Relaxed structures from a DFT study of NF3 adsorbed on bare Si(100), with buckled dimers (p(2×2))

They can include metastable forms and reference structures, such as a clean host or a free molecule. Learned potentials proposed many of the starting structures, and made any amorphous part.

A slab (F3H16NSi56), relaxed in r2SCAN+rVV10 with the first 32 atoms held:
76
Lattice="10.8715 0 0 0 10.8715 0 0 0 26" pbc="T T F"
H 0.814 0.797 5.007
H 6.227 0.815 5
H 1.92 1.904 5.007
H 7.338 1.927 5
H 3.515 3.532 5.007
H 8.969 3.509 5
H 4.622 4.638 5.007
H 10.08 4.62 5
H 6.25 6.233 5.007
H 0.791 6.251 5
H 7.356 7.339 5.007
H 1.903 7.362 5
H 3.533 8.945 5
H 8.951 8.968 5.007
H 4.644 10.056 5
H 10.057 10.074 5.007
Si 0 0 5.929
Si 5.436 0 5.929
Si 2.718 2.718 5.929
Si 8.154 2.718 5.929
Si 0 5.436 5.929
Si 5.436 5.436 5.929
Si 2.718 8.154 5.929
Si 8.154 8.154 5.929
Si 4.077 1.359 7.287
Si 9.513 1.359 7.287
Si 1.359 4.077 7.287
Si 6.795 4.077 7.287
Si 4.077 6.795 7.287
Si 9.513 6.795 7.287
Si 1.359 9.513 7.287
Si 6.795 9.513 7.287
Si 8.144 0.01 8.644
Si 5.483 2.671 8.64
Si 10.826 2.764 8.644
Si 2.708 5.446 8.644
Si 8.165 5.427 8.645
Si 0.046 8.108 8.641
Si 5.39 8.2 8.644
Si 2.727 10.861 8.645
Si 1.339 1.382 9.904
Si 4.102 4.053 9.897
Si 6.774 6.817 9.903
Si 9.536 9.491 9.899
Si 6.816 1.339 10.098
Si 9.492 4.1 10.101
Si 1.38 6.775 10.099
Si 4.054 9.534 10.101
Si 10.87 0 11.227
Si 2.719 2.719 11.223
Si 5.437 5.435 11.222
Si 8.155 8.157 11.227
Si 5.43 0.008 11.506
Si 8.148 2.725 11.506
Si 0.002 5.44 11.509
Si 2.715 8.153 11.509
Si 1.373 3.925 12.742
Si 4.231 6.782 12.74
Si 9.659 1.367 12.754
Si 4.082 1.524 12.764
Si 6.632 4.072 12.764
Si 9.512 6.948 12.762
Si 6.788 9.368 12.754
Si 1.208 9.515 12.762
Si 2.023 0.707 13.482
Si 7.448 6.132 13.482
Si 8.843 10.184 13.492
Si 3.395 4.761 13.597
Si 0.45 2.275 14.198
Si 5.88 7.706 14.198
Si 10.414 8.613 14.211
Si 5.01 3.146 14.261
N 2.722 5.446 15.631
F 1.763 6.429 15.588
F 2.155 4.488 16.422
F 3.691 5.985 16.427

A slab (F3H16NSi56), relaxed in r2SCAN+rVV10 with the first 32 atoms held:
76
Lattice="10.8715 0 0 0 10.8715 0 0 0 26" pbc="T T F"
H 0.814 0.797 5.007
H 6.227 0.815 5
H 1.92 1.904 5.007
H 7.338 1.927 5
H 3.515 3.532 5.007
H 8.969 3.509 5
H 4.622 4.638 5.007
H 10.08 4.62 5
H 6.25 6.233 5.007
H 0.791 6.251 5
H 7.356 7.339 5.007
H 1.903 7.362 5
H 3.533 8.945 5
H 8.951 8.968 5.007
H 4.644 10.056 5
H 10.057 10.074 5.007
Si 0 0 5.929
Si 5.436 0 5.929
Si 2.718 2.718 5.929
Si 8.154 2.718 5.929
Si 0 5.436 5.929
Si 5.436 5.436 5.929
Si 2.718 8.154 5.929
Si 8.154 8.154 5.929
Si 4.077 1.359 7.287
Si 9.513 1.359 7.287
Si 1.359 4.077 7.287
Si 6.795 4.077 7.287
Si 4.077 6.795 7.287
Si 9.513 6.795 7.287
Si 1.359 9.513 7.287
Si 6.795 9.513 7.287
Si 8.144 0.01 8.644
Si 5.482 2.672 8.641
Si 10.825 2.764 8.644
Si 2.708 5.446 8.644
Si 8.163 5.425 8.645
Si 0.048 8.107 8.64
Si 5.39 8.201 8.644
Si 2.729 10.863 8.645
Si 1.337 1.38 9.904
Si 4.099 4.054 9.899
Si 6.773 6.817 9.903
Si 9.537 9.489 9.897
Si 6.815 1.339 10.099
Si 9.49 4.098 10.101
Si 1.38 6.774 10.099
Si 4.056 9.536 10.102
Si 2.719 2.72 11.227
Si 5.433 5.435 11.227
Si 8.154 8.154 11.222
Si 0 10.87 11.224
Si 5.437 0.005 11.51
Si 8.15 2.717 11.51
Si 10.866 5.443 11.506
Si 2.711 8.161 11.506
Si 9.667 1.347 12.742
Si 6.809 9.361 12.741
Si 4.075 1.512 12.763
Si 1.352 3.932 12.755
Si 6.643 4.079 12.762
Si 4.223 6.803 12.755
Si 9.518 6.959 12.764
Si 1.196 9.508 12.765
Si 2.012 0.696 13.485
Si 3.407 4.748 13.492
Si 7.459 6.143 13.482
Si 8.831 10.197 13.598
Si 0.444 2.27 14.2
Si 4.978 3.178 14.211
Si 5.886 7.712 14.198
Si 10.445 8.581 14.261
N 8.151 0.007 15.629
F 7.175 0.972 15.583
F 9.113 0.568 16.419
F 7.604 9.914 16.425

A slab (F3H16NSi56), relaxed in r2SCAN+rVV10 with the first 32 atoms held:
76
Lattice="10.8715 0 0 0 10.8715 0 0 0 26" pbc="T T F"
H 0.814 0.797 5.007
H 6.227 0.815 5
H 1.92 1.904 5.007
H 7.338 1.927 5
H 3.515 3.532 5.007
H 8.969 3.509 5
H 4.622 4.638 5.007
H 10.08 4.62 5
H 6.25 6.233 5.007
H 0.791 6.251 5
H 7.356 7.339 5.007
H 1.903 7.362 5
H 3.533 8.945 5
H 8.951 8.968 5.007
H 4.644 10.056 5
H 10.057 10.074 5.007
Si 0 0 5.929
Si 5.436 0 5.929
Si 2.718 2.718 5.929
Si 8.154 2.718 5.929
Si 0 5.436 5.929
Si 5.436 5.436 5.929
Si 2.718 8.154 5.929
Si 8.154 8.154 5.929
Si 4.077 1.359 7.287
Si 9.513 1.359 7.287
Si 1.359 4.077 7.287
Si 6.795 4.077 7.287
Si 4.077 6.795 7.287
Si 9.513 6.795 7.287
Si 1.359 9.513 7.287
Si 6.795 9.513 7.287
Si 8.146 0.01 8.644
Si 5.484 2.671 8.642
Si 10.824 2.765 8.642
Si 2.709 5.444 8.644
Si 8.163 5.427 8.645
Si 0.048 8.106 8.642
Si 5.388 8.202 8.641
Si 2.726 10.863 8.645
Si 1.334 1.383 9.901
Si 4.102 4.054 9.9
Si 6.769 6.819 9.898
Si 9.538 9.491 9.9
Si 6.82 1.338 10.101
Si 9.49 4.098 10.101
Si 1.381 6.771 10.1
Si 4.054 9.535 10.1
Si 0 0 11.231
Si 2.718 2.719 11.224
Si 5.437 5.436 11.227
Si 8.153 8.156 11.22
Si 8.155 2.718 11.513
Si 10.87 5.434 11.508
Si 2.719 8.151 11.507
Si 5.439 10.87 11.505
Si 9.666 1.362 12.77
Si 4.08 1.507 12.753
Si 1.361 3.927 12.76
Si 6.642 4.075 12.763
Si 4.233 6.801 12.763
Si 9.505 6.944 12.75
Si 6.796 9.361 12.758
Si 1.205 9.501 12.761
Si 2.026 0.687 13.483
Si 3.421 4.74 13.489
Si 7.446 6.138 13.491
Si 8.855 10.171 13.494
Si 0.466 2.261 14.212
Si 4.985 3.162 14.213
Si 5.879 7.717 14.227
Si 10.42 8.59 14.215
F 9.407 4.955 15.834
F 8.281 3.129 15.886
N 8.623 4.195 16.692
F 7.45 4.924 16.703

A slab (F3H16NSi56), relaxed in r2SCAN+rVV10 with the first 32 atoms held:
76
Lattice="10.8715 0 0 0 10.8715 0 0 0 26" pbc="T T F"
H 0.814 0.797 5.007
H 6.227 0.815 5
H 1.92 1.904 5.007
H 7.338 1.927 5
H 3.515 3.532 5.007
H 8.969 3.509 5
H 4.622 4.638 5.007
H 10.08 4.62 5
H 6.25 6.233 5.007
H 0.791 6.251 5
H 7.356 7.339 5.007
H 1.903 7.362 5
H 3.533 8.945 5
H 8.951 8.968 5.007
H 4.644 10.056 5
H 10.057 10.074 5.007
Si 0 0 5.929
Si 5.436 0 5.929
Si 2.718 2.718 5.929
Si 8.154 2.718 5.929
Si 0 5.436 5.929
Si 5.436 5.436 5.929
Si 2.718 8.154 5.929
Si 8.154 8.154 5.929
Si 4.077 1.359 7.287
Si 9.513 1.359 7.287
Si 1.359 4.077 7.287
Si 6.795 4.077 7.287
Si 4.077 6.795 7.287
Si 9.513 6.795 7.287
Si 1.359 9.513 7.287
Si 6.795 9.513 7.287
Si 8.158 0.003 8.643
Si 5.476 2.687 8.609
Si 10.821 2.764 8.644
Si 8.173 5.423 8.636
Si 2.677 5.464 8.65
Si 5.392 8.192 8.635
Si 0.062 8.109 8.674
Si 2.723 10.855 8.66
Si 1.292 1.351 9.911
Si 4.029 4.008 9.851
Si 6.755 6.785 9.882
Si 9.513 9.463 9.933
Si 6.847 1.396 10.037
Si 9.514 4.125 10.103
Si 4.081 9.524 10.104
Si 1.407 6.789 10.184
Si 5.455 5.295 11.114
Si 2.658 2.712 11.218
Si 8.098 8.123 11.222
Si 0.013 10.803 11.288
Si 5.43 0.114 11.399
Si 8.2 2.718 11.492
Si 10.81 5.49 11.575
Si 2.862 8.118 11.61
Si 7.008 9.716 12.576
Si 4.016 1.483 12.715
Si 6.606 3.996 12.692
Si 9.782 1.487 12.805
Si 1.367 3.973 12.762
Si 4.41 6.573 12.765
Si 9.298 6.925 12.827
Si 1.248 9.43 12.835
Si 9.085 10.301 13.446
Si 1.991 0.652 13.507
Si 3.452 4.614 13.533
Si 7.318 5.92 13.805
N 5.849 6.954 13.753
Si 5.015 3.031 14.201
Si 10.396 8.543 14.246
Si 0.532 2.338 14.274
Si 6.011 8.561 14.308
F 4.565 9.136 14.656
F 7.599 5.683 15.362
F 6.855 8.599 15.646
